Relaxed structures: P6/mmm SrPd5(11-21) on I4/mcm V5Si3(101)

1 cell of SrPd5(11-21) on 1 of V5Si3(101), with [1-213] along [1-1-1]; the film is strained by +1.5% and +0.1% in the plane and −0.6% along its normal. The learned potential PET-MAD placed the film on the substrate, for up to three pairs of terminations. DFT then relaxed up to 6 Å on each side of the interface, with the rest of the substrate held and the rest of the film rigid, and the same atoms of each slab alone.

The interface (30 Pd, 18 Si, 6 Sr and 30 V atoms), relaxed in r2SCAN+rVV10:
84
Lattice="7.0085 0 0 0.7848 6.9644 0 0 0 38.4" pbc="T T F"
V 2.696 5.331 6.758
V 6.611 2.916 7.3
Si 2.823 0.532 7.407
Si 4.303 3.736 7.529
V 0.405 0.473 7.757
V 5.483 5.927 7.83
V 1.974 2.797 8.064
Si 0.717 4.952 8.128
V 4.85 1.495 8.55
V 2.989 5.461 9.051
Si 7.006 2.075 9.609
V 5.76 4.229 9.722
Si 3.559 3.169 9.848
V 7.406 6.652 9.841
V 2.205 1.055 10.001
Si 4.934 6.505 10.269
V 1.276 3.944 10.59
V 4.997 1.651 11.25
Si 2.095 6.05 11.586
Si 2.747 2.455 11.949
V 4.072 4.571 11.859
V 6.643 5.937 11.949
V 0.492 1.372 12.055
Si 6.251 3.506 12.3
V 3.29 0.125 12.685
V 1.419 4.083 13.309
Si 5.464 0.697 13.706
V 4.214 2.839 13.919
V 5.838 5.234 14.04
Si 1.957 1.754 14.056
V 1.427 6.607 14.16
Si 3.39 5.11 14.428
V 6.728 2.556 14.775
V 3.412 0.263 15.391
Si 0.568 4.671 15.715
V 2.507 3.126 16.074
Si 1.142 1.028 16.183
V 5.092 4.514 16.154
V 6.738 6.907 16.227
Si 4.741 2.106 16.394
V 2.496 5.673 16.977
V 6.962 2.784 17.486
Si 4.728 6.355 17.719
V 2.668 1.53 17.994
V 4.333 3.807 18.24
V 6.862 5.155 18.181
Si 0.439 0.258 18.391
Pd 5.199 1.248 18.777
Si 1.876 3.831 18.75
Pd 0.818 1.795 20.051
Pd 5.863 3.843 20.198
Pd 3.417 2.675 20.334
Pd 7.097 6.345 20.403
Sr 3.699 6.301 20.67
Pd 1.355 4.14 21.213
Pd 2.105 1.763 22.576
Pd 6.101 5.129 22.599
Sr 5.79 1.799 22.678
Pd 3.598 3.993 22.699
Pd 1.489 6.354 22.729
Pd 4.018 6.492 23.762
Pd 1.14 0.786 24.901
Pd 3.607 1.948 24.901
Sr 1.532 4.269 24.901
Pd 5.037 4.27 24.9
Pd 6.465 6.591 24.901
Pd 6.059 2.053 26.043
Pd 1.503 2.156 27.182
Pd 3.97 3.316 27.183
Pd 6.438 4.478 27.182
Pd 0.859 6.8 27.182
Sr 4.363 6.799 27.182
Pd 1.877 4.578 28.317
Pd 2.902 2.33 29.436
Sr 6.371 2.331 29.355
Pd 6.767 5.844 29.437
Pd 1.431 0.021 29.491
Pd 4.304 4.644 29.494
Pd 3.874 0.101 30.634
Pd 6.372 0.377 31.624
Pd 4.429 2.55 31.628
Sr 2.082 4.763 31.634
Pd 1.808 1.473 31.704
Pd 5.791 4.856 31.706

The slab of I4/mcm V5Si3(101) alone (18 Si and 30 V atoms), relaxed in r2SCAN+rVV10:
48
Lattice="7.0085 0 0 0.7848 6.9644 0 0 0 25.6" pbc="T T F"
V 2.696 5.331 6.958
V 6.611 2.916 7.499
Si 2.823 0.532 7.607
Si 4.303 3.736 7.729
V 0.405 0.473 7.957
V 5.483 5.927 8.03
V 1.974 2.797 8.263
Si 0.717 4.952 8.328
V 4.85 1.495 8.75
V 2.989 5.461 9.251
Si 7.006 2.075 9.808
V 5.76 4.229 9.922
Si 3.559 3.169 10.048
V 7.406 6.652 10.041
V 2.205 1.055 10.2
Si 4.934 6.505 10.468
V 1.276 3.944 10.79
V 4.997 1.651 11.449
Si 2.095 6.05 11.786
Si 2.747 2.455 12.148
V 4.072 4.571 12.059
V 6.643 5.937 12.148
V 0.492 1.372 12.254
Si 6.251 3.506 12.5
V 3.29 0.125 12.884
V 1.419 4.083 13.508
Si 5.458 0.693 13.917
V 4.208 2.842 14.123
Si 1.96 1.735 14.247
V 5.842 5.229 14.244
V 1.42 6.599 14.358
Si 3.388 5.114 14.633
V 6.735 2.557 14.974
V 3.416 0.258 15.631
Si 0.557 4.672 15.936
V 2.502 3.123 16.222
Si 1.139 1.022 16.366
V 5.071 4.524 16.377
V 6.723 6.904 16.466
Si 4.717 2.117 16.608
V 2.51 5.713 17.177
V 6.88 2.749 17.619
Si 4.745 6.301 18.043
V 2.672 1.514 18.144
V 4.328 3.813 18.422
V 6.946 5.224 18.365
Si 0.378 0.422 18.545
Si 1.903 3.758 18.665

The strained slab of P6/mmm SrPd5(11-21) alone (30 Pd and 6 Sr atoms), relaxed in r2SCAN+rVV10:
36
Lattice="7.0085 0 0 0.7848 6.9644 0 0 0 25.6" pbc="T T F"
Pd 5.302 1.383 6.62
Pd 3.262 2.622 7.616
Pd 7.091 6.181 7.615
Sr 3.749 6.259 7.58
Pd 0.715 1.531 7.68
Pd 5.72 3.773 7.68
Pd 1.203 3.982 8.644
Pd 3.638 4.083 9.821
Pd 1.574 6.391 9.822
Pd 2.192 1.756 9.877
Sr 5.713 1.75 9.909
Pd 6.109 5.216 9.877
Pd 4.005 6.488 10.997
Pd 1.126 0.782 12.127
Pd 3.593 1.944 12.126
Sr 1.519 4.265 12.126
Pd 5.023 4.266 12.126
Pd 6.452 6.587 12.126
Pd 6.045 2.049 13.268
Pd 1.489 2.152 14.408
Pd 3.957 3.312 14.409
Pd 6.424 4.473 14.408
Pd 0.846 6.795 14.408
Sr 4.349 6.794 14.408
Pd 1.864 4.574 15.542
Sr 6.357 2.327 16.58
Pd 1.418 0.017 16.717
Pd 2.888 2.326 16.661
Pd 4.291 4.639 16.72
Pd 6.753 5.84 16.663
Pd 3.861 0.097 17.86
Pd 6.358 0.372 18.85
Pd 1.795 1.468 18.93
Pd 4.416 2.545 18.853
Sr 2.069 4.759 18.859
Pd 5.777 4.852 18.931

The interface (30 Pd, 18 Si, 6 Sr and 30 V atoms), relaxed in r2SCAN+rVV10:
84
Lattice="7.0085 0 0 0.7848 6.9644 0 0 0 38.4" pbc="T T F"
V 6.52 2.963 6.947
Si 2.812 0.444 7.142
Si 4.233 3.813 7.138
V 0.372 0.53 7.323
V 5.575 5.892 7.403
Si 0.817 4.926 7.58
V 1.959 2.697 7.68
V 4.843 1.509 8.099
V 3.002 5.442 8.61
Si 6.989 2.05 9.223
V 5.782 4.221 9.238
Si 3.577 3.165 9.419
V 7.425 6.616 9.35
V 2.2 1.045 9.602
Si 4.943 6.494 9.808
V 1.303 3.944 10.11
V 4.989 1.638 10.819
Si 2.097 6.048 11.136
V 4.073 4.583 11.412
Si 2.748 2.477 11.519
V 6.656 5.934 11.506
V 0.486 1.367 11.645
Si 6.251 3.506 11.852
V 3.29 0.125 12.236
V 1.419 4.083 12.86
Si 5.473 0.671 13.282
V 4.225 2.802 13.483
Si 1.955 1.745 13.61
V 5.877 5.218 13.598
V 1.448 6.592 13.75
Si 3.438 5.101 13.917
V 6.726 2.535 14.354
V 3.411 0.256 14.938
Si 7.529 4.644 15.338
V 2.545 3.18 15.531
V 5.069 4.521 15.733
Si 1.174 1.081 15.765
V 6.77 6.934 15.878
Si 4.695 2.091 16.032
V 2.517 5.731 16.282
V 6.837 2.738 17.014
Si 4.672 6.286 17.386
V 2.705 1.446 17.641
V 6.865 5.266 17.8
Si 1.892 3.72 17.893
V 4.439 3.743 17.892
Si 0.375 0.514 18.055
V 4.998 1.183 18.561
Pd 2.593 5.659 18.885
Pd 5.089 5.579 19.806
Pd 3.449 3.222 20.044
Pd 2.014 0.99 20.113
Pd 7.443 6.69 20.177
Sr 7.112 3.314 20.476
Pd 4.558 1.05 21.115
Pd 2.409 2.241 22.426
Pd 4.809 3.427 22.408
Pd 6.212 5.758 22.388
Pd 6.897 1.07 22.491
Sr 2.886 5.816 22.457
Pd 7.295 3.539 23.589
Pd 1.321 1.325 24.693
Sr 4.824 1.324 24.693
Pd 2.749 3.646 24.693
Pd 5.216 4.806 24.694
Pd 0.675 5.967 24.693
Pd 3.127 6.073 25.835
Pd 0.254 0.371 26.976
Pd 2.721 1.533 26.975
Sr 0.647 3.854 26.975
Pd 4.151 3.855 26.975
Pd 5.58 6.176 26.975
Pd 5.169 1.634 28.109
Sr 3.439 6.351 29.147
Pd 3.05 2.899 29.23
Pd 6.979 6.349 29.228
Pd 0.588 1.699 29.287
Pd 5.508 4.04 29.284
Pd 0.943 4.12 30.427
Sr 5.374 1.819 31.426
Pd 3.44 4.396 31.417
Pd 1.498 6.569 31.42
Pd 2.074 1.911 31.498
Pd 5.885 5.492 31.497

The slab of I4/mcm V5Si3(101) alone (18 Si and 30 V atoms), relaxed in r2SCAN+rVV10:
48
Lattice="7.0085 0 0 0.7848 6.9644 0 0 0 25.6" pbc="T T F"
V 6.52 2.963 7.195
Si 2.812 0.444 7.391
Si 4.233 3.813 7.387
V 0.372 0.53 7.572
V 5.575 5.892 7.652
Si 0.817 4.926 7.829
V 1.959 2.697 7.929
V 4.843 1.509 8.348
V 3.002 5.442 8.858
Si 6.989 2.05 9.472
V 5.782 4.221 9.487
V 7.425 6.616 9.599
Si 3.577 3.165 9.668
V 2.2 1.045 9.851
Si 4.943 6.494 10.057
V 1.303 3.944 10.358
V 4.989 1.638 11.068
Si 2.097 6.048 11.385
V 4.073 4.583 11.661
Si 2.748 2.477 11.767
V 6.656 5.934 11.755
V 0.486 1.367 11.894
Si 6.251 3.506 12.101
V 3.29 0.125 12.485
V 1.419 4.083 13.109
Si 5.462 0.666 13.545
V 4.227 2.821 13.72
V 5.851 5.212 13.844
Si 1.965 1.731 13.854
V 1.443 6.587 13.951
Si 3.41 5.105 14.245
V 6.74 2.562 14.558
V 3.399 0.262 15.25
Si 0.548 4.665 15.563
V 2.506 3.136 15.795
Si 1.131 1.037 15.965
V 5.083 4.556 16.033
Si 4.734 2.152 16.144
V 6.73 6.938 16.128
V 2.472 5.74 16.757
V 6.87 2.684 17.267
V 2.702 1.559 17.732
Si 4.624 6.261 17.765
V 6.864 5.313 17.968
V 4.31 3.644 18.067
Si 1.861 3.81 18.222
Si 0.463 0.386 18.265
V 5.18 1.209 18.413

The interface (30 Pd, 18 Si, 6 Sr and 30 V atoms), relaxed in r2SCAN+rVV10:
84
Lattice="7.0085 0 0 0.7848 6.9644 0 0 0 38.4" pbc="T T F"
V 6.52 2.963 6.597
Si 2.812 0.444 6.792
Si 4.233 3.813 6.788
V 0.372 0.53 6.973
V 5.575 5.892 7.053
Si 0.817 4.926 7.23
V 1.959 2.697 7.33
V 4.843 1.509 7.749
V 3.002 5.442 8.26
Si 6.989 2.05 8.873
V 5.782 4.221 8.888
V 7.425 6.616 9
Si 3.577 3.165 9.069
V 2.2 1.045 9.252
Si 4.943 6.494 9.458
V 1.303 3.944 9.76
V 4.989 1.638 10.47
Si 2.097 6.048 10.786
V 4.073 4.583 11.062
Si 2.748 2.477 11.169
V 6.656 5.934 11.156
V 0.486 1.367 11.295
Si 6.251 3.506 11.502
V 3.29 0.125 11.886
V 1.419 4.083 12.51
Si 5.468 0.676 12.92
V 4.228 2.822 13.139
V 5.843 5.22 13.237
Si 1.962 1.759 13.266
V 1.445 6.6 13.354
Si 3.395 5.097 13.632
V 6.721 2.54 13.987
V 3.421 0.256 14.575
Si 0.56 4.662 14.94
V 2.508 3.143 15.272
Si 1.167 1.034 15.379
V 5.093 4.523 15.374
V 6.76 6.941 15.463
Si 4.712 2.1 15.651
V 2.515 5.692 16.136
V 6.863 2.666 16.708
Si 4.723 6.39 16.948
V 2.679 1.503 17.232
V 4.288 3.783 17.415
V 6.808 5.208 17.374
Si 0.446 0.248 17.585
Si 1.821 3.799 17.809
V 5.201 1.301 18.121
Pd 0.803 1.804 19.274
Pd 5.872 3.844 19.364
Pd 3.313 2.773 19.536
Pd 7.173 6.242 19.598
Sr 3.501 6.142 19.865
Pd 5.38 1.502 20.657
Pd 0.537 0.397 21.814
Pd 4.484 3.789 21.801
Pd 3.025 1.502 21.916
Sr 0.818 3.685 21.945
Pd 5.887 6.119 21.916
Pd 3.381 5.987 22.988
Pd 1.58 1.23 24.146
Pd 3.01 3.546 24.078
Pd 5.459 4.724 24.143
Pd 0.912 5.896 24.075
Sr 5.066 1.23 24.191
Pd 0.563 3.47 25.258
Pd 0.186 1.044 26.398
Pd 2.652 2.204 26.398
Pd 5.119 3.365 26.398
Sr 3.046 5.686 26.398
Pd 6.55 5.686 26.399
Pd 4.741 0.94 27.522
Pd 3.727 3.179 28.648
Sr 7.235 3.169 28.623
Pd 7.639 6.643 28.648
Pd 2.325 0.858 28.701
Pd 5.177 5.514 28.704
Pd 2.732 5.407 29.848
Pd 0.857 0.602 30.933
Pd 2.245 2.955 30.873
Pd 4.758 4.075 30.93
Pd 7.245 5.198 30.876
Sr 4.483 0.715 30.955
Pd 6.791 2.768 31.852

The strained slab of P6/mmm SrPd5(11-21) alone (30 Pd and 6 Sr atoms), relaxed in r2SCAN+rVV10:
36
Lattice="7.0085 0 0 0.7848 6.9644 0 0 0 25.6" pbc="T T F"
Pd 3.314 2.912 6.704
Pd 7.334 6.256 6.704
Pd 0.883 1.781 6.77
Pd 5.938 3.968 6.77
Sr 3.652 6.222 6.754
Pd 5.401 1.521 7.741
Pd 2.975 1.459 8.912
Pd 5.853 6.081 8.912
Pd 0.511 0.325 8.954
Sr 0.907 3.768 8.995
Pd 4.45 3.76 8.954
Pd 3.398 5.994 10.066
Pd 1.612 1.251 11.208
Sr 5.107 1.258 11.175
Pd 3.036 3.561 11.196
Pd 5.493 4.751 11.208
Pd 0.941 5.906 11.196
Pd 0.58 3.475 12.331
Pd 0.203 1.05 13.471
Pd 2.669 2.209 13.471
Pd 5.136 3.37 13.471
Sr 3.062 5.692 13.471
Pd 6.567 5.692 13.472
Pd 4.758 0.945 14.595
Pd 3.744 3.184 15.721
Sr 7.252 3.175 15.696
Pd 7.656 6.649 15.721
Pd 2.342 0.864 15.774
Pd 5.193 5.52 15.777
Pd 2.748 5.412 16.921
Pd 2.261 2.961 17.946
Pd 7.262 5.204 17.948
Pd 0.873 0.607 18.006
Sr 4.5 0.72 18.028
Pd 4.774 4.08 18.003
Pd 6.808 2.773 18.925
